Relaxed structures: Fm-3m RbI(100) on R-3m B6O(01-12)

1 cell of RbI(100) on 1 of B6O(01-12), with [01-1] along [01-1-1]; the film is strained by +3.9% and −0.8% in the plane and +0.0% along its normal. The learned potential PET-MAD placed the film on the substrate, for up to three pairs of terminations. DFT then relaxed up to 6 Å on each side of the interface, with the rest of the substrate held and the rest of the film rigid, and the same atoms of each slab alone.

The interface (60 B, 5 I, 10 O and 5 Rb atoms), relaxed in r2SCAN+rVV10:
80
Lattice="5.1304 0 0 0 5.3727 0 0 0 48" pbc="T T F"
B 0.871 2.69 6.822
B 2.248 1.88 7.083
B 2.247 3.498 7.089
O 0.12 0.002 7.395
B 0.741 1.202 7.748
B 0.742 4.173 7.748
B 3.31 2.689 8.184
B 4.955 2.688 8.215
B 2.32 1.252 8.684
B 2.316 4.124 8.688
O 2.938 0 9.139
B 0.782 1.81 9.449
B 0.781 3.564 9.451
B 2.293 2.687 9.699
B 3.664 0 10.431
B 0.052 0.896 10.662
B 0.05 4.478 10.663
O 2.999 2.687 11.014
B 3.636 1.412 11.455
B 3.636 3.961 11.455
B 0.977 0 11.892
B 2.665 0 11.925
B 0.006 1.412 12.362
B 0.006 3.961 12.362
O 0.632 2.686 12.811
B 3.597 0.89 13.153
B 3.597 4.483 13.153
B 5.115 0 13.402
B 1.341 2.686 14.121
B 2.858 1.796 14.37
B 2.858 3.576 14.37
O 0.693 0 14.712
B 1.319 1.275 15.161
B 1.319 4.098 15.161
B 0.348 2.686 15.631
B 3.791 2.686 15.598
B 2.819 1.275 16.068
B 2.819 4.098 16.068
O 3.445 0 16.517
B 1.28 1.796 16.859
B 1.28 3.576 16.859
B 2.797 2.686 17.108
B 4.154 0 17.827
B 0.541 0.89 18.076
B 0.541 4.483 18.076
O 3.507 2.686 18.418
B 4.132 1.412 18.867
B 4.132 3.961 18.867
B 1.473 0 19.304
B 3.161 0 19.337
B 0.502 1.412 19.775
B 0.502 3.961 19.775
O 1.142 2.686 20.202
B 4.094 0.891 20.572
B 4.094 4.481 20.572
B 0.481 0 20.809
B 1.842 2.686 21.515
B 3.36 1.806 21.804
B 3.36 3.566 21.804
O 1.2 0 22.103
B 1.817 1.261 22.552
B 1.817 4.111 22.552
B 0.842 2.686 22.993
B 4.316 2.686 23.028
B 3.373 1.208 23.51
B 3.373 4.163 23.51
O 3.956 0 23.936
B 1.859 1.896 24.146
B 1.859 3.476 24.146
B 3.291 2.686 24.468
Rb 1.441 5.371 26.53
I 4.12 2.685 26.695
Rb 3.316 2.668 30.238
I 0.765 5.355 30.201
I 3.296 2.657 33.854
Rb 0.73 5.343 33.854
Rb 3.307 2.667 37.517
I 0.724 5.345 37.51
I 3.295 2.661 41.179
Rb 0.732 5.348 41.15

The strained slab of Fm-3m RbI(100) alone (5 I and 5 Rb atoms), relaxed in r2SCAN+rVV10:
10
Lattice="5.1304 0 0 0 5.3727 0 0 0 28" pbc="T T F"
I 3.237 2.677 6.669
Rb 0.674 5.357 6.723
Rb 3.247 2.67 10.347
I 0.68 5.353 10.355
I 3.252 2.633 14.006
Rb 0.687 5.32 14.006
Rb 3.263 2.644 17.669
I 0.681 5.321 17.662
I 3.251 2.638 21.331
Rb 0.688 5.325 21.302
